Relaxed surfaces of Hg5Ti3Ta22 (P4)

Miller indices refer to the conventional cell with roughly a = 7.4 Å, c = 20.1 Å. A slab's termination, or an adsorbate's site, needn't be the most stable one. Unless it was free, the lattice is the bulk crystal's, which may come from another functional.

A (001) slab with H added as an adsorbate (1 H, 10 Hg, 44 Ta and 6 Ti atoms), relaxed in RPBE with the first 50 atoms held:
61
Lattice="7.4895 0 0 0 7.4895 0 0 0 33.3447" pbc="T T F"
Hg 0 0 6.129
Hg 2.995 1.499 6.127
Hg 5.991 2.995 6.127
Hg 1.499 4.495 6.127
Hg 4.495 5.991 6.127
Ti 5.241 0.748 7.978
Ti 0.748 2.249 7.978
Ti 3.745 3.745 7.978
Ti 6.741 5.241 7.978
Ti 2.249 6.741 7.978
Ta 0 0 9.55
Ta 2.995 1.499 9.552
Ta 5.991 2.995 9.552
Ta 1.499 4.495 9.552
Ta 4.495 5.991 9.552
Ta 5.243 0.749 11.178
Ta 0.749 2.246 11.178
Ta 3.745 3.745 11.178
Ta 6.74 5.243 11.178
Ta 2.246 6.74 11.178
Ta 0 0 12.869
Ta 2.996 1.498 12.871
Ta 5.992 2.996 12.871
Ta 1.498 4.493 12.871
Ta 4.493 5.992 12.871
Ta 5.243 0.748 14.543
Ta 0.748 2.247 14.543
Ta 3.745 3.745 14.545
Ta 6.741 5.243 14.543
Ta 2.247 6.741 14.543
Ta 0 0 16.192
Ta 2.995 1.498 16.196
Ta 5.991 2.995 16.196
Ta 1.498 4.494 16.196
Ta 4.494 5.991 16.196
Ta 5.241 0.75 17.848
Ta 0.75 2.248 17.848
Ta 3.745 3.745 17.847
Ta 6.74 5.241 17.848
Ta 2.248 6.74 17.848
Ta 0 0 19.559
Ta 2.994 1.496 19.563
Ta 5.993 2.994 19.563
Ta 1.496 4.495 19.563
Ta 4.495 5.993 19.563
Ta 5.251 0.747 21.203
Ta 0.747 2.238 21.203
Ta 3.745 3.745 21.188
Ta 6.742 5.251 21.203
Ta 2.238 6.742 21.203
Ta 2.966 1.485 22.709
Ta 4.524 6.004 22.709
Ti 0 0 22.813
Ta 6.146 3.14 22.842
Ta 1.344 4.349 22.842
H 0 3.745 24.083
Hg 5.203 0.952 24.611
Hg 3.745 3.745 24.599
Hg 2.286 6.538 24.611
Hg 0.998 1.798 24.946
Hg 6.491 5.691 24.946

A (001) slab with H added as an adsorbate (1 H, 10 Hg, 44 Ta and 6 Ti atoms), relaxed in RPBE with the first 50 atoms held:
61
Lattice="7.4895 0 0 0 7.4895 0 0 0 33.3447" pbc="T T F"
Hg 0 0 6.129
Hg 2.995 1.499 6.127
Hg 5.991 2.995 6.127
Hg 1.499 4.495 6.127
Hg 4.495 5.991 6.127
Ti 5.241 0.748 7.978
Ti 0.748 2.249 7.978
Ti 3.745 3.745 7.978
Ti 6.741 5.241 7.978
Ti 2.249 6.741 7.978
Ta 0 0 9.55
Ta 2.995 1.499 9.552
Ta 5.991 2.995 9.552
Ta 1.499 4.495 9.552
Ta 4.495 5.991 9.552
Ta 5.243 0.749 11.178
Ta 0.749 2.246 11.178
Ta 3.745 3.745 11.178
Ta 6.74 5.243 11.178
Ta 2.246 6.74 11.178
Ta 0 0 12.869
Ta 2.996 1.498 12.871
Ta 5.992 2.996 12.871
Ta 1.498 4.493 12.871
Ta 4.493 5.992 12.871
Ta 5.243 0.748 14.543
Ta 0.748 2.247 14.543
Ta 3.745 3.745 14.545
Ta 6.741 5.243 14.543
Ta 2.247 6.741 14.543
Ta 0 0 16.192
Ta 2.995 1.498 16.196
Ta 5.991 2.995 16.196
Ta 1.498 4.494 16.196
Ta 4.494 5.991 16.196
Ta 5.241 0.75 17.848
Ta 0.75 2.248 17.848
Ta 3.745 3.745 17.847
Ta 6.74 5.241 17.848
Ta 2.248 6.74 17.848
Ta 0 0 19.559
Ta 2.994 1.496 19.563
Ta 5.993 2.994 19.563
Ta 1.496 4.495 19.563
Ta 4.495 5.993 19.563
Ta 5.251 0.747 21.203
Ta 0.747 2.238 21.203
Ta 3.745 3.745 21.188
Ta 6.742 5.251 21.203
Ta 2.238 6.742 21.203
Ta 6.06 3.033 22.708
Ta 4.394 5.995 22.724
Ta 2.874 1.384 22.833
Ta 1.489 4.454 22.755
Ti 0.191 0.137 22.906
H 1.548 0.777 24.062
Hg 5.27 0.746 24.578
Hg 3.833 3.559 24.634
Hg 6.67 5.466 24.603
Hg 0.483 2.643 24.975
Hg 2.414 6.3 24.958

A (001) slab with H added as an adsorbate (1 H, 10 Hg, 44 Ta and 6 Ti atoms), relaxed in RPBE with the first 45 atoms held:
61
Lattice="7.4895 0 0 0 7.4895 0 0 0 33.3447" pbc="T T F"
Hg 5.274 0.749 6.183
Hg 0.749 2.216 6.183
Hg 3.745 3.745 6.173
Hg 6.74 5.274 6.183
Hg 2.216 6.74 6.183
Ti 0 0 8.062
Ta 3.029 1.483 8.119
Ta 6.007 3.029 8.119
Ta 1.483 4.46 8.119
Ta 4.46 6.007 8.119
Ta 5.251 0.747 9.642
Ta 0.747 2.238 9.642
Ta 6.742 5.251 9.642
Ta 2.238 6.742 9.642
Ta 3.745 3.745 9.657
Ta 0 0 11.286
Ta 2.994 1.496 11.282
Ta 5.993 2.994 11.282
Ta 1.496 4.495 11.282
Ta 4.495 5.993 11.282
Ta 5.241 0.75 12.997
Ta 0.75 2.248 12.997
Ta 3.745 3.745 12.997
Ta 6.74 5.241 12.997
Ta 2.248 6.74 12.997
Ta 2.995 1.498 14.649
Ta 5.991 2.995 14.649
Ta 1.498 4.494 14.649
Ta 4.494 5.991 14.649
Ta 0 0 14.653
Ta 5.243 0.748 16.302
Ta 0.748 2.247 16.302
Ta 3.745 3.745 16.3
Ta 6.741 5.243 16.302
Ta 2.247 6.741 16.302
Ta 0 0 17.975
Ta 2.996 1.498 17.974
Ta 5.992 2.996 17.974
Ta 1.498 4.493 17.974
Ta 4.493 5.992 17.974
Ta 5.243 0.749 19.667
Ta 0.749 2.246 19.667
Ta 3.745 3.745 19.667
Ta 6.74 5.243 19.667
Ta 2.246 6.74 19.667
Ta 0 0 21.257
Ta 3.01 1.508 21.292
Ta 5.981 3.01 21.292
Ta 1.508 4.48 21.292
Ta 4.48 5.981 21.292
Ti 5.278 0.724 22.839
Ti 0.724 2.212 22.839
Ti 6.765 5.278 22.839
Ti 2.212 6.765 22.839
Ti 3.745 3.745 22.971
Hg 0 0 24.746
Hg 2.957 1.405 24.663
Hg 6.085 2.957 24.663
Hg 1.405 4.532 24.663
Hg 4.532 6.085 24.663
H 3.745 3.745 24.95

A (001) slab (10 Hg, 44 Ta and 6 Ti atoms), relaxed in RPBE with the first 50 atoms held:
60
Lattice="7.4895 0 0 0 7.4895 0 0 0 33.3447" pbc="T T F"
Hg 0 0 6.129
Hg 2.995 1.499 6.127
Hg 5.991 2.995 6.127
Hg 1.499 4.495 6.127
Hg 4.495 5.991 6.127
Ti 5.241 0.748 7.978
Ti 0.748 2.249 7.978
Ti 3.745 3.745 7.978
Ti 6.741 5.241 7.978
Ti 2.249 6.741 7.978
Ta 0 0 9.55
Ta 2.995 1.499 9.552
Ta 5.991 2.995 9.552
Ta 1.499 4.495 9.552
Ta 4.495 5.991 9.552
Ta 5.243 0.749 11.178
Ta 0.749 2.246 11.178
Ta 3.745 3.745 11.178
Ta 6.74 5.243 11.178
Ta 2.246 6.74 11.178
Ta 0 0 12.869
Ta 2.996 1.498 12.871
Ta 5.992 2.996 12.871
Ta 1.498 4.493 12.871
Ta 4.493 5.992 12.871
Ta 5.243 0.748 14.543
Ta 0.748 2.247 14.543
Ta 3.745 3.745 14.545
Ta 6.741 5.243 14.543
Ta 2.247 6.741 14.543
Ta 0 0 16.192
Ta 2.995 1.498 16.196
Ta 5.991 2.995 16.196
Ta 1.498 4.494 16.196
Ta 4.494 5.991 16.196
Ta 5.241 0.75 17.848
Ta 0.75 2.248 17.848
Ta 3.745 3.745 17.847
Ta 6.74 5.241 17.848
Ta 2.248 6.74 17.848
Ta 0 0 19.559
Ta 2.994 1.496 19.563
Ta 5.993 2.994 19.563
Ta 1.496 4.495 19.563
Ta 4.495 5.993 19.563
Ta 5.251 0.747 21.203
Ta 0.747 2.238 21.203
Ta 3.745 3.745 21.188
Ta 6.742 5.251 21.203
Ta 2.238 6.742 21.203
Ta 3.029 1.48 22.732
Ta 6.011 3.032 22.734
Ta 1.478 4.458 22.734
Ta 4.46 6.009 22.732
Ti 0 0 22.795
Hg 5.275 0.755 24.67
Hg 0.755 2.213 24.674
Hg 3.745 3.745 24.669
Hg 6.734 5.277 24.674
Hg 2.215 6.734 24.67

A (001) slab with OH added as an adsorbate (1 H, 10 Hg, 1 O, 44 Ta and 6 Ti atoms), relaxed in RPBE with the first 45 atoms held:
62
Lattice="7.4895 0 0 0 7.4895 0 0 0 33.3447" pbc="T T F"
Hg 5.274 0.749 6.183
Hg 0.749 2.216 6.183
Hg 3.745 3.745 6.173
Hg 6.74 5.274 6.183
Hg 2.216 6.74 6.183
Ti 0 0 8.062
Ta 3.029 1.483 8.119
Ta 6.007 3.029 8.119
Ta 1.483 4.46 8.119
Ta 4.46 6.007 8.119
Ta 5.251 0.747 9.642
Ta 0.747 2.238 9.642
Ta 6.742 5.251 9.642
Ta 2.238 6.742 9.642
Ta 3.745 3.745 9.657
Ta 0 0 11.286
Ta 2.994 1.496 11.282
Ta 5.993 2.994 11.282
Ta 1.496 4.495 11.282
Ta 4.495 5.993 11.282
Ta 5.241 0.75 12.997
Ta 0.75 2.248 12.997
Ta 3.745 3.745 12.997
Ta 6.74 5.241 12.997
Ta 2.248 6.74 12.997
Ta 2.995 1.498 14.649
Ta 5.991 2.995 14.649
Ta 1.498 4.494 14.649
Ta 4.494 5.991 14.649
Ta 0 0 14.653
Ta 5.243 0.748 16.302
Ta 0.748 2.247 16.302
Ta 3.745 3.745 16.3
Ta 6.741 5.243 16.302
Ta 2.247 6.741 16.302
Ta 0 0 17.975
Ta 2.996 1.498 17.974
Ta 5.992 2.996 17.974
Ta 1.498 4.493 17.974
Ta 4.493 5.992 17.974
Ta 5.243 0.749 19.667
Ta 0.749 2.246 19.667
Ta 3.745 3.745 19.667
Ta 6.74 5.243 19.667
Ta 2.246 6.74 19.667
Ta 2.977 1.473 21.302
Ta 5.996 2.993 21.26
Ta 1.513 4.512 21.299
Ta 4.473 6.011 21.297
Ta 0.022 7.473 21.303
Ti 5.237 0.771 22.803
Ti 0.729 2.249 22.82
Ti 3.769 3.753 22.783
Ti 6.739 5.221 22.802
Ti 2.242 6.732 23.051
Hg 7.225 0.27 24.728
Hg 3.097 1.798 24.682
Hg 5.882 3.023 24.699
Hg 4.856 5.882 24.717
Hg 1.213 4.166 24.768
O 2.349 6.491 25.065
H 2.186 6.926 25.918

A (001) slab with OH added as an adsorbate (1 H, 10 Hg, 1 O, 44 Ta and 6 Ti atoms), relaxed in RPBE with the first 50 atoms held:
62
Lattice="7.4895 0 0 0 7.4895 0 0 0 33.3447" pbc="T T F"
Hg 0 0 6.129
Hg 2.995 1.499 6.127
Hg 5.991 2.995 6.127
Hg 1.499 4.495 6.127
Hg 4.495 5.991 6.127
Ti 5.241 0.748 7.978
Ti 0.748 2.249 7.978
Ti 3.745 3.745 7.978
Ti 6.741 5.241 7.978
Ti 2.249 6.741 7.978
Ta 0 0 9.55
Ta 2.995 1.499 9.552
Ta 5.991 2.995 9.552
Ta 1.499 4.495 9.552
Ta 4.495 5.991 9.552
Ta 5.243 0.749 11.178
Ta 0.749 2.246 11.178
Ta 3.745 3.745 11.178
Ta 6.74 5.243 11.178
Ta 2.246 6.74 11.178
Ta 0 0 12.869
Ta 2.996 1.498 12.871
Ta 5.992 2.996 12.871
Ta 1.498 4.493 12.871
Ta 4.493 5.992 12.871
Ta 5.243 0.748 14.543
Ta 0.748 2.247 14.543
Ta 3.745 3.745 14.545
Ta 6.741 5.243 14.543
Ta 2.247 6.741 14.543
Ta 0 0 16.192
Ta 2.995 1.498 16.196
Ta 5.991 2.995 16.196
Ta 1.498 4.494 16.196
Ta 4.494 5.991 16.196
Ta 5.241 0.75 17.848
Ta 0.75 2.248 17.848
Ta 3.745 3.745 17.847
Ta 6.74 5.241 17.848
Ta 2.248 6.74 17.848
Ta 0 0 19.559
Ta 2.994 1.496 19.563
Ta 5.993 2.994 19.563
Ta 1.496 4.495 19.563
Ta 4.495 5.993 19.563
Ta 5.251 0.747 21.203
Ta 0.747 2.238 21.203
Ta 3.745 3.745 21.188
Ta 6.742 5.251 21.203
Ta 2.238 6.742 21.203
Ta 1.465 4.519 22.64
Ta 3.079 1.457 22.747
Ta 6.008 3 22.705
Ta 4.435 6.002 22.692
Ti 7.475 7.421 22.95
Hg 0.867 2.405 24.616
Hg 3.427 3.964 24.708
O 0.051 6.913 24.855
Hg 5.136 1.43 25.046
Hg 6.325 4.71 24.996
Hg 2.803 6.936 24.961
H 7.402 0.015 25.614

A (001) slab with OH added as an adsorbate (1 H, 10 Hg, 1 O, 44 Ta and 6 Ti atoms), relaxed in RPBE with the first 50 atoms held:
62
Lattice="7.4895 0 0 0 7.4895 0 0 0 33.3447" pbc="T T F"
Hg 0 0 6.129
Hg 2.995 1.499 6.127
Hg 5.991 2.995 6.127
Hg 1.499 4.495 6.127
Hg 4.495 5.991 6.127
Ti 5.241 0.748 7.978
Ti 0.748 2.249 7.978
Ti 3.745 3.745 7.978
Ti 6.741 5.241 7.978
Ti 2.249 6.741 7.978
Ta 0 0 9.55
Ta 2.995 1.499 9.552
Ta 5.991 2.995 9.552
Ta 1.499 4.495 9.552
Ta 4.495 5.991 9.552
Ta 5.243 0.749 11.178
Ta 0.749 2.246 11.178
Ta 3.745 3.745 11.178
Ta 6.74 5.243 11.178
Ta 2.246 6.74 11.178
Ta 0 0 12.869
Ta 2.996 1.498 12.871
Ta 5.992 2.996 12.871
Ta 1.498 4.493 12.871
Ta 4.493 5.992 12.871
Ta 5.243 0.748 14.543
Ta 0.748 2.247 14.543
Ta 3.745 3.745 14.545
Ta 6.741 5.243 14.543
Ta 2.247 6.741 14.543
Ta 0 0 16.192
Ta 2.995 1.498 16.196
Ta 5.991 2.995 16.196
Ta 1.498 4.494 16.196
Ta 4.494 5.991 16.196
Ta 5.241 0.75 17.848
Ta 0.75 2.248 17.848
Ta 3.745 3.745 17.847
Ta 6.74 5.241 17.848
Ta 2.248 6.74 17.848
Ta 0 0 19.559
Ta 2.994 1.496 19.563
Ta 5.993 2.994 19.563
Ta 1.496 4.495 19.563
Ta 4.495 5.993 19.563
Ta 5.251 0.747 21.203
Ta 0.747 2.238 21.203
Ta 3.745 3.745 21.188
Ta 6.742 5.251 21.203
Ta 2.238 6.742 21.203
Ta 5.966 3.035 22.668
Ta 1.561 4.463 22.707
Ti 0.066 0.05 22.776
Ta 4.391 5.945 22.759
Ta 3.022 1.589 22.881
Hg 6.952 5.157 24.594
Hg 5.388 0.399 24.679
O 3.214 2.464 24.72
Hg 2.053 6.778 24.688
Hg 0.3 2.189 24.811
H 3.009 1.892 25.482
Hg 4.174 4.92 25.68
